Relaxed structures from a DFT study of the Σ49 (9-14)[11-2] symmetric tilt grain boundary in bcc Nb

They can include metastable forms and reference structures, such as a clean host or a free molecule. Learned potentials proposed many of the starting structures, and made any amorphous part.

The cleaved cell (Nb152), relaxed in r2SCAN:
152
Lattice="13.4862 6.6753 0 -2.6972 6.6753 0 0 0 38.7874" pbc="T T F"
Nb 10.464 10.103 6.924
Nb -1.666 6.363 7.189
Nb 6.511 6.488 7.293
Nb 2.455 2.691 7.467
Nb 7.818 9.385 7.503
Nb 9.165 12.306 7.64
Nb 3.845 5.721 7.733
Nb -0.242 1.999 7.93
Nb 5.173 8.67 7.986
Nb 1.184 5.014 8.226
Nb 9.171 5.042 8.336
Nb 2.526 8.009 8.562
Nb 10.505 8.03 8.591
Nb -1.637 4.332 8.943
Nb 6.511 4.346 8.919
Nb -0.261 7.346 9.197
Nb 7.786 7.35 9.387
Nb 3.796 3.668 9.545
Nb 9.109 10.358 9.661
Nb 13.19 6.682 9.905
Nb 5.088 6.677 9.991
Nb 1.101 2.976 10.184
Nb 6.42 9.7 10.353
Nb 2.436 5.987 10.559
Nb 10.483 5.999 10.64
Nb 11.848 8.98 10.936
Nb 3.776 8.996 10.963
Nb -0.26 5.297 11.201
Nb 7.797 5.314 11.351
Nb 1.117 8.301 11.528
Nb 9.12 8.304 11.66
Nb 5.115 4.635 11.964
Nb 10.481 11.287 11.958
Nb 1.071 0.95 12.201
Nb 6.372 7.623 12.407
Nb 2.429 3.954 12.545
Nb 7.735 10.593 12.676
Nb 11.796 6.942 12.902
Nb 3.722 6.943 13.022
Nb -0.306 3.261 13.19
Nb 5.036 9.96 13.385
Nb 1.093 6.293 13.523
Nb 9.063 6.268 13.668
Nb 5.101 2.586 13.958
Nb 10.482 9.226 13.952
Nb -1.639 5.556 14.145
Nb 6.374 5.596 14.394
Nb 2.419 1.906 14.46
Nb 7.697 8.543 14.725
Nb 9.07 11.53 14.875
Nb 3.722 4.926 15.011
Nb -0.302 1.216 15.138
Nb 1.072 4.166 15.41
Nb 5.028 7.864 15.474
Nb 6.35 10.861 15.727
Nb 10.427 7.181 15.89
Nb 2.511 7.216 16.155
Nb 6.412 3.585 16.296
Nb -0.246 6.53 16.33
Nb 12.011 10.207 16.394
Nb 7.663 6.545 16.726
Nb 3.67 2.887 16.85
Nb 9.031 9.475 16.875
Nb 10.35 12.468 17.017
Nb 1.157 1.967 17.582
Nb 5.023 5.554 17.742
Nb 1.822 4.965 17.89
Nb 6.145 8.708 17.869
Nb 7.71 11.773 17.889
Nb 11.89 8.064 18.182
Nb 3.163 9.232 18.73
Nb 7.761 4.597 18.791
Nb -1.272 5.729 18.83
Nb 0.926 7.49 18.808
Nb 9.07 7.42 18.857
Nb 10.35 10.227 18.965
Nb 0.032 3.369 19.561
Nb 3.715 6.647 19.682
Nb 3.087 3.691 19.799
Nb 11.917 6.299 20.058
Nb 7.769 10.174 20.134
Nb 6.704 7.39 20.197
Nb 1.43 1.091 20.603
Nb 5.664 4.672 20.706
Nb 9.735 8.268 21.243
Nb 1.773 8.388 21.222
Nb 11.085 11.3 21.211
Nb 0.52 5.443 21.279
Nb 8.502 5.4 21.37
Nb 4.591 9.135 21.439
Nb 12.394 8.932 21.888
Nb 3.054 5.968 22.195
Nb 1.667 3.033 22.434
Nb 11.064 5.899 22.437
Nb 7.05 9.607 22.578
Nb 5.702 6.681 22.698
Nb -2.401 6.73 22.948
Nb 4.41 3.698 23.092
Nb 9.736 10.305 23.326
Nb 8.377 7.313 23.529
Nb 0.351 7.377 23.463
Nb 7.064 4.372 23.718
Nb -0.974 4.414 23.877
Nb 3.046 8.103 24.092
Nb 11.091 8.096 24.263
Nb 1.692 5.069 24.448
Nb 9.711 5.057 24.558
Nb 5.691 8.725 24.749
Nb 0.361 2.062 24.857
Nb 4.392 5.729 25.069
Nb 9.782 12.431 25.268
Nb 3.067 2.747 25.458
Nb 8.396 9.408 25.549
Nb 7.049 6.419 25.798
Nb -0.967 6.429 25.868
Nb 5.751 3.418 26.095
Nb 11.154 10.089 26.241
Nb 1.712 7.095 26.446
Nb 9.772 7.101 26.529
Nb 0.377 4.098 26.8
Nb 5.749 10.778 26.804
Nb 4.421 7.782 27.094
Nb 12.529 7.782 27.227
Nb 3.087 4.781 27.456
Nb 8.478 11.466 27.554
Nb 1.756 1.799 27.824
Nb 7.113 8.479 27.857
Nb 5.78 5.486 28.122
Nb 11.182 12.153 28.218
Nb 4.453 2.472 28.472
Nb 9.807 9.175 28.536
Nb 0.396 6.175 28.839
Nb 8.444 6.169 28.826
Nb 4.429 9.85 29.133
Nb -0.974 3.166 29.174
Nb 11.172 6.83 29.504
Nb 3.103 6.859 29.459
Nb 1.771 3.844 29.79
Nb 7.163 10.517 29.902
Nb 0.448 0.856 30.236
Nb 5.869 7.539 30.165
Nb 4.554 4.554 30.45
Nb 9.873 11.201 30.526
Nb 0.47 8.197 30.801
Nb 8.529 8.167 30.843
Nb 7.18 5.235 31.012
Nb -0.892 5.14 31.167
Nb 3.148 8.895 31.208
Nb 11.222 8.891 31.353
Nb 1.784 5.895 31.527
Nb 9.832 5.99 31.552
Nb 0.419 2.968 31.863

The cleaved cell (Nb152), relaxed in r2SCAN:
152
Lattice="13.4862 6.6753 0 -2.6972 6.6753 0 0 0 38.7874" pbc="T T F"
Nb 11.788 5.835 6.927
Nb 3.797 5.897 6.954
Nb -0.34 2.093 7.189
Nb 5.174 8.796 7.306
Nb 1.09 5.113 7.402
Nb 9.146 5.116 7.504
Nb 10.501 8.042 7.638
Nb 2.484 8.059 7.637
Nb -1.627 4.405 7.945
Nb 6.51 4.444 8.032
Nb -0.215 7.402 8.225
Nb 7.851 7.461 8.366
Nb 3.816 3.748 8.565
Nb 9.132 10.41 8.596
Nb 13.164 6.724 8.956
Nb 5.104 6.752 9.065
Nb 1.044 3.046 9.193
Nb 6.399 9.753 9.393
Nb 2.383 6.066 9.619
Nb 10.43 6.07 9.669
Nb 11.807 9.053 9.924
Nb 3.729 9.067 10.02
Nb -0.302 5.363 10.206
Nb 7.759 5.387 10.38
Nb 1.06 8.364 10.548
Nb 9.099 8.374 10.655
Nb 10.47 11.355 10.945
Nb 5.095 4.706 11.013
Nb 1.052 1.005 11.203
Nb 6.376 7.686 11.421
Nb 2.411 3.979 11.547
Nb 7.73 10.65 11.696
Nb 11.777 6.984 11.949
Nb 3.694 6.987 12.089
Nb -0.337 3.302 12.235
Nb 5.009 10 12.444
Nb 1.046 6.314 12.544
Nb 9.026 6.301 12.689
Nb 10.427 9.262 12.929
Nb 5.056 2.62 12.981
Nb -1.677 5.584 13.17
Nb 6.347 5.631 13.419
Nb 2.389 1.939 13.497
Nb 7.666 8.579 13.755
Nb 9.047 11.551 13.898
Nb 3.689 4.952 14.039
Nb -0.32 1.227 14.157
Nb 1.042 4.182 14.435
Nb 4.991 7.889 14.517
Nb 6.321 10.888 14.758
Nb 10.396 7.215 14.901
Nb 2.476 7.243 15.179
Nb 6.382 3.613 15.335
Nb -0.257 6.546 15.362
Nb 11.96 10.231 15.387
Nb 7.639 6.575 15.76
Nb 3.646 2.907 15.877
Nb 9.01 9.504 15.897
Nb 10.323 12.497 16.034
Nb 1.128 1.987 16.591
Nb 5.001 5.58 16.777
Nb 1.802 4.984 16.914
Nb 6.131 8.749 16.888
Nb 7.688 11.803 16.905
Nb 11.847 8.1 17.178
Nb 7.737 4.626 17.825
Nb 0.904 7.507 17.845
Nb 3.151 9.239 17.759
Nb -1.285 5.742 17.851
Nb 9.048 7.442 17.888
Nb 10.332 10.255 17.993
Nb 0.007 3.379 18.586
Nb 3.693 6.663 18.727
Nb 3.06 3.708 18.832
Nb 11.919 6.358 19.074
Nb 6.674 7.419 19.211
Nb 7.738 10.224 19.157
Nb 1.403 1.112 19.632
Nb 5.633 4.692 19.74
Nb 11.053 11.341 20.232
Nb 0.488 5.457 20.307
Nb 9.693 8.316 20.267
Nb 1.735 8.405 20.264
Nb 8.435 5.425 20.409
Nb 4.54 9.149 20.474
Nb 12.366 8.967 20.911
Nb 3.015 5.983 21.222
Nb 11.012 5.939 21.429
Nb 1.639 3.054 21.462
Nb 6.988 9.638 21.584
Nb 5.651 6.704 21.73
Nb -2.448 6.757 21.972
Nb 4.375 3.722 22.143
Nb 9.681 10.339 22.326
Nb 0.311 7.398 22.497
Nb 8.323 7.351 22.543
Nb 7.014 4.404 22.759
Nb -1.017 4.439 22.905
Nb 2.996 8.127 23.136
Nb 11.053 8.134 23.273
Nb 1.66 5.093 23.484
Nb 9.657 5.1 23.563
Nb 5.634 8.75 23.779
Nb 0.317 2.103 23.89
Nb 4.349 5.754 24.135
Nb 9.737 12.459 24.26
Nb 3.039 2.775 24.495
Nb 8.349 9.432 24.535
Nb 7.003 6.462 24.819
Nb -0.987 6.452 24.88
Nb 5.711 3.437 25.157
Nb 11.116 10.126 25.254
Nb 1.686 7.117 25.496
Nb 9.718 7.128 25.551
Nb 0.342 4.126 25.848
Nb 5.668 10.804 25.832
Nb 4.363 7.795 26.163
Nb 12.455 7.793 26.228
Nb 3.045 4.792 26.51
Nb 8.382 11.484 26.512
Nb 1.689 1.802 26.823
Nb 7.063 8.47 26.837
Nb 5.735 5.493 27.209
Nb 11.124 12.151 27.192
Nb 4.416 2.464 27.515
Nb 9.778 9.16 27.518
Nb 0.383 6.165 27.848
Nb 8.398 6.182 27.87
Nb -1.005 3.164 28.209
Nb 4.376 9.847 28.153
Nb 11.094 6.857 28.523
Nb 3.08 6.832 28.559
Nb 1.709 3.843 28.835
Nb 7.046 10.515 28.79
Nb 0.319 0.84 29.175
Nb 5.756 7.519 29.258
Nb 9.753 11.188 29.489
Nb 4.402 4.54 29.559
Nb 0.369 8.176 29.793
Nb 8.404 8.186 29.879
Nb -0.99 5.175 30.214
Nb 7.134 5.163 30.235
Nb 3.112 8.959 30.406
Nb 11.151 8.85 30.511
Nb 1.702 5.829 30.742
Nb 9.806 5.87 30.828
Nb 5.755 9.663 31.018
Nb 0.398 2.827 31.159
Nb 12.492 6.554 31.348
Nb 8.379 10.345 31.521
Nb 2.999 3.464 31.559
Nb -0.998 7.262 31.86
